Relaxed structures: P-4m2 CdZnTe2(100) [zincblende (110)] on R-3m CaCN2(01-12)

2 cells of CdZnTe2(100) on 3 of CaCN2(01-12), with [001] along [20-2-1]; the film is strained by +4.1% and +0.5% in the plane and −1.5% along its normal. The learned potential PET-MAD placed the film on the substrate, for up to three pairs of terminations. DFT then relaxed up to 6 Å on each side of the interface, with the rest of the substrate held and the rest of the film rigid, and the same atoms of each slab alone.

The interface (21 C, 21 Ca, 10 Cd, 42 N, 20 Te and 10 Zn atoms), relaxed in r2SCAN+rVV10:
124
Lattice="3.6669 5.3789 0 -7.3338 5.3789 0 0 0 53.76" pbc="T T F"
N -1.832 1.681 6.607
N -5.499 7.06 6.607
N -1.832 7.06 6.607
Ca -3.663 3.148 7.049
Ca 0.003 3.148 7.049
C -5.498 5.9 6.972
C -1.831 5.9 6.972
C 1.836 5.9 6.972
Ca -3.663 8.527 7.049
N -5.497 4.724 7.362
N -1.83 4.724 7.362
N 1.837 4.724 7.362
N -3.667 2.966 9.449
N 0 2.966 9.449
N -3.667 8.344 9.449
C 0 1.831 9.91
Ca -5.499 4.524 9.869
Ca -1.832 4.524 9.869
Ca 1.835 4.524 9.869
C -3.667 7.21 9.91
C 0 7.21 9.91
N 0.001 0.696 10.371
N -3.666 6.075 10.371
N 0.001 6.075 10.371
N -5.5 4.2 12.329
N -1.833 4.2 12.329
N 1.834 4.2 12.329
Ca 0 0.379 12.814
C -1.833 3.069 12.814
C 1.834 3.069 12.814
Ca -3.667 5.758 12.814
Ca 0 5.758 12.814
C -1.833 8.448 12.814
N -1.833 1.938 13.298
N -5.5 7.317 13.298
N -1.833 7.317 13.298
N 0 0.071 15.249
N -3.667 5.449 15.249
N 0 5.449 15.249
Ca -1.833 1.629 15.733
C -3.667 4.319 15.733
C 0 4.319 15.733
Ca -5.5 7.008 15.733
Ca -1.833 7.008 15.733
C -3.667 9.697 15.733
N -3.667 3.188 16.217
N 0 3.188 16.217
N -3.667 8.567 16.217
N -5.5 6.699 18.168
N -1.833 6.699 18.168
N 1.833 6.699 18.168
Ca -3.667 2.879 18.652
Ca 0 2.879 18.652
C -5.5 5.569 18.652
C -1.833 5.569 18.652
C 1.834 5.569 18.652
Ca -3.667 8.258 18.652
N -5.5 4.438 19.137
N -1.833 4.438 19.137
N 1.833 4.438 19.137
N 0.008 2.594 21.073
N -0.019 7.943 21.104
N -3.662 7.957 21.101
C -0.022 1.453 21.52
Ca -1.828 4.113 21.542
C -3.641 6.801 21.513
Ca 1.831 4.128 21.58
Ca -5.517 4.15 21.584
C -0.016 6.814 21.581
N -3.621 5.646 21.926
N -0.057 0.316 21.978
N -0.008 5.683 22.064
N -1.829 3.77 24.013
N 1.86 4.138 24.112
N -1.895 9.41 24.102
C 1.885 2.902 24.154
N -5.443 7.069 24.155
Ca 0.018 0.265 24.4
Ca -3.678 5.548 24.353
C -1.863 8.202 24.376
Ca -0.064 5.484 24.459
C -1.935 2.733 24.642
N -1.828 7.013 24.624
N -2.023 1.676 25.292
Zn -1.875 2.041 27.325
Te 0.793 1.804 27.391
Te -3.021 4.504 27.38
Zn -5.475 4.928 28.099
Te 0.813 6.053 29.457
Cd 1.555 3.328 29.623
Cd -1.995 5.951 29.553
Te -2.938 8.644 29.715
Zn -2.046 1.893 31.726
Te 0.634 1.751 31.784
Te -2.994 4.443 31.755
Zn -5.667 4.614 31.809
Cd 1.612 3.28 33.946
Cd -2.055 5.969 33.946
Te 0.777 6.019 33.946
Te -2.889 8.708 33.946
Te 0.637 1.756 36.127
Zn -2.041 1.911 36.127
Te -3.03 4.446 36.127
Zn -5.708 4.6 36.127
Cd 1.612 3.28 38.309
Cd -2.055 5.969 38.309
Te 0.777 6.019 38.309
Te -2.889 8.708 38.309
Te 0.637 1.756 40.49
Zn -2.041 1.911 40.49
Te -3.03 4.446 40.49
Zn -5.708 4.6 40.49
Cd 1.612 3.28 42.671
Cd -2.055 5.969 42.671
Te 0.777 6.019 42.671
Te -2.889 8.708 42.671
Te 0.649 1.736 44.855
Zn -2.033 1.882 44.89
Te -3.018 4.425 44.855
Zn -5.7 4.572 44.89
Cd 1.868 3.666 46.435
Cd -1.799 6.356 46.435
Te 0.869 6.146 47.133
Te -2.798 8.836 47.133

The strained slab of P-4m2 CdZnTe2(100) [zincblende (110)] alone (10 Cd, 20 Te and 10 Zn atoms), relaxed in r2SCAN+rVV10:
40
Lattice="3.6669 5.3789 0 -7.3338 5.3789 0 0 0 33.6" pbc="T T F"
Te 0.688 1.85 6.842
Te -2.978 4.538 6.841
Zn -1.794 2.304 7.604
Zn -5.461 4.995 7.606
Cd 1.604 3.269 9.107
Cd -2.064 5.957 9.105
Te 0.764 6.009 9.271
Te -2.9 8.698 9.271
Te 0.658 1.777 11.367
Zn -2.021 1.93 11.43
Te -3.01 4.467 11.366
Zn -5.689 4.619 11.429
Cd 1.603 3.282 13.572
Cd -2.064 5.971 13.572
Te 0.769 6.021 13.572
Te -2.898 8.711 13.572
Te 0.629 1.759 15.753
Zn -2.049 1.913 15.753
Te -3.038 4.448 15.753
Zn -5.716 4.603 15.753
Cd 1.603 3.282 17.934
Cd -2.064 5.971 17.934
Te 0.769 6.021 17.934
Te -2.898 8.711 17.934
Te 0.629 1.759 20.116
Zn -2.049 1.913 20.116
Te -3.038 4.448 20.116
Zn -5.716 4.603 20.116
Cd 1.603 3.282 22.297
Cd -2.064 5.971 22.297
Te 0.769 6.021 22.297
Te -2.898 8.711 22.297
Te 0.64 1.738 24.48
Zn -2.042 1.885 24.515
Te -3.027 4.428 24.48
Zn -5.709 4.574 24.515
Cd 1.86 3.668 26.061
Cd -1.807 6.358 26.061
Te 0.861 6.149 26.759
Te -2.806 8.838 26.759

The interface (21 C, 21 Ca, 10 Cd, 42 N, 20 Te and 10 Zn atoms), relaxed in r2SCAN+rVV10:
124
Lattice="3.6669 5.3789 0 -7.3338 5.3789 0 0 0 53.76" pbc="T T F"
N -1.832 1.681 6.531
N -5.499 7.06 6.531
N -1.832 7.06 6.531
C -5.498 5.9 6.896
C -1.831 5.9 6.896
C 1.836 5.9 6.896
Ca -3.663 3.148 6.973
Ca 0.003 3.148 6.973
Ca -3.663 8.527 6.973
N -5.497 4.724 7.286
N -1.83 4.724 7.286
N 1.837 4.724 7.286
N -3.667 2.966 9.373
N 0 2.966 9.373
N -3.667 8.344 9.373
C 0 1.831 9.834
Ca -5.499 4.524 9.792
Ca -1.832 4.524 9.792
Ca 1.835 4.524 9.792
C -3.667 7.21 9.834
C 0 7.21 9.834
N 0.001 0.696 10.295
N -3.666 6.075 10.295
N 0.001 6.075 10.295
N -5.5 4.2 12.253
N -1.833 4.2 12.253
N 1.834 4.2 12.253
Ca 0 0.379 12.737
C -1.833 3.069 12.737
C 1.834 3.069 12.737
Ca -3.667 5.758 12.737
Ca 0 5.758 12.737
C -1.833 8.448 12.737
N -1.833 1.938 13.221
N -5.5 7.317 13.221
N -1.833 7.317 13.221
N 0 0.071 15.172
N -3.667 5.449 15.172
N 0 5.449 15.172
Ca -1.833 1.629 15.657
C -3.667 4.319 15.657
C 0 4.319 15.657
Ca -5.5 7.008 15.657
Ca -1.833 7.008 15.657
C -3.667 9.697 15.657
N -3.667 3.188 16.141
N 0 3.188 16.141
N -3.667 8.567 16.141
N -5.5 6.699 18.092
N -1.833 6.699 18.092
N 1.833 6.699 18.092
Ca -3.667 2.879 18.576
Ca 0 2.879 18.576
C -5.5 5.569 18.576
C -1.833 5.569 18.576
C 1.834 5.569 18.576
Ca -3.667 8.258 18.576
N -5.5 4.438 19.06
N -1.833 4.438 19.06
N 1.833 4.438 19.06
N 0.013 2.577 21.017
N -3.663 7.96 21.028
N -0.005 7.957 21.012
C 0.008 1.428 21.445
Ca -5.49 4.13 21.501
Ca -1.827 4.125 21.48
Ca 1.832 4.138 21.495
C -3.651 6.816 21.472
C -0.01 6.822 21.48
N 0.002 0.28 21.878
N -3.634 5.674 21.922
N -0.017 5.689 21.95
N -1.859 3.976 23.91
N 1.885 4.048 24.027
C 1.877 2.815 24.124
N -1.831 9.254 24.063
N -5.463 6.986 24.194
Ca 0.005 0.209 24.29
C -1.865 2.791 24.264
Ca -3.65 5.509 24.342
Ca 0.016 5.474 24.363
N -1.863 1.625 24.608
C -1.791 8.15 24.589
N -1.758 7.019 25.09
Te -0.855 3.954 27.345
Te -4.578 6.46 27.443
Cd -1.766 6.641 27.397
Cd 1.805 3.623 27.929
Zn -1.674 2.735 29.525
Te 3.018 5.542 29.534
Te -0.682 8.176 29.494
Zn -5.287 5.312 29.66
Te -0.803 3.919 31.75
Cd 2.03 3.999 31.722
Cd -1.609 6.655 31.706
Te -4.448 6.639 31.79
Zn -1.662 2.647 33.917
Zn -5.329 5.337 33.917
Te 2.993 5.491 33.917
Te -0.674 8.181 33.917
Te -0.814 3.918 36.099
Cd 2.019 3.968 36.099
Te -4.481 6.608 36.099
Cd -1.648 6.658 36.099
Zn -1.662 2.647 38.28
Zn -5.329 5.337 38.28
Te 2.993 5.491 38.28
Te -0.674 8.181 38.28
Te -0.814 3.918 40.461
Cd 2.019 3.968 40.461
Te -4.481 6.608 40.461
Cd -1.648 6.658 40.461
Zn -1.662 2.647 42.642
Zn -5.329 5.337 42.642
Te 2.993 5.491 42.642
Te -0.674 8.181 42.642
Te -0.779 3.956 44.779
Te -4.446 6.646 44.779
Cd 2.057 4.013 44.907
Cd -1.61 6.702 44.907
Zn -1.895 2.274 46.438
Zn -5.562 4.963 46.438
Te 2.954 5.417 47.19
Te -0.713 8.106 47.19

The strained slab of P-4m2 CdZnTe2(100) [zincblende (110)] alone (10 Cd, 20 Te and 10 Zn atoms), relaxed in r2SCAN+rVV10:
40
Lattice="3.6669 5.3789 0 -7.3338 5.3789 0 0 0 33.6" pbc="T T F"
Te -0.888 3.768 6.844
Te -4.554 6.457 6.846
Cd 1.779 3.558 7.551
Cd -1.888 6.248 7.55
Zn -1.656 2.647 9.082
Zn -5.322 5.337 9.083
Te 2.998 5.486 9.134
Te -0.669 8.176 9.133
Te -0.79 3.901 11.296
Cd 2.05 3.949 11.337
Te -4.457 6.592 11.297
Cd -1.617 6.638 11.337
Zn -1.639 2.652 13.483
Zn -5.306 5.341 13.483
Te 3.016 5.496 13.483
Te -0.651 8.186 13.483
Te -0.791 3.923 15.665
Cd 2.042 3.973 15.664
Te -4.458 6.613 15.665
Cd -1.625 6.662 15.664
Zn -1.639 2.652 17.846
Zn -5.306 5.341 17.846
Te 3.016 5.496 17.846
Te -0.651 8.186 17.846
Te -0.791 3.923 20.027
Cd 2.042 3.973 20.027
Te -4.458 6.613 20.027
Cd -1.625 6.662 20.027
Zn -1.639 2.652 22.209
Zn -5.306 5.341 22.209
Te 3.016 5.496 22.208
Te -0.651 8.186 22.208
Te -0.756 3.961 24.345
Te -4.423 6.651 24.345
Cd 2.08 4.018 24.473
Cd -1.587 6.707 24.473
Zn -1.872 2.279 26.004
Zn -5.539 4.968 26.004
Te 2.977 5.422 26.756
Te -0.69 8.111 26.756
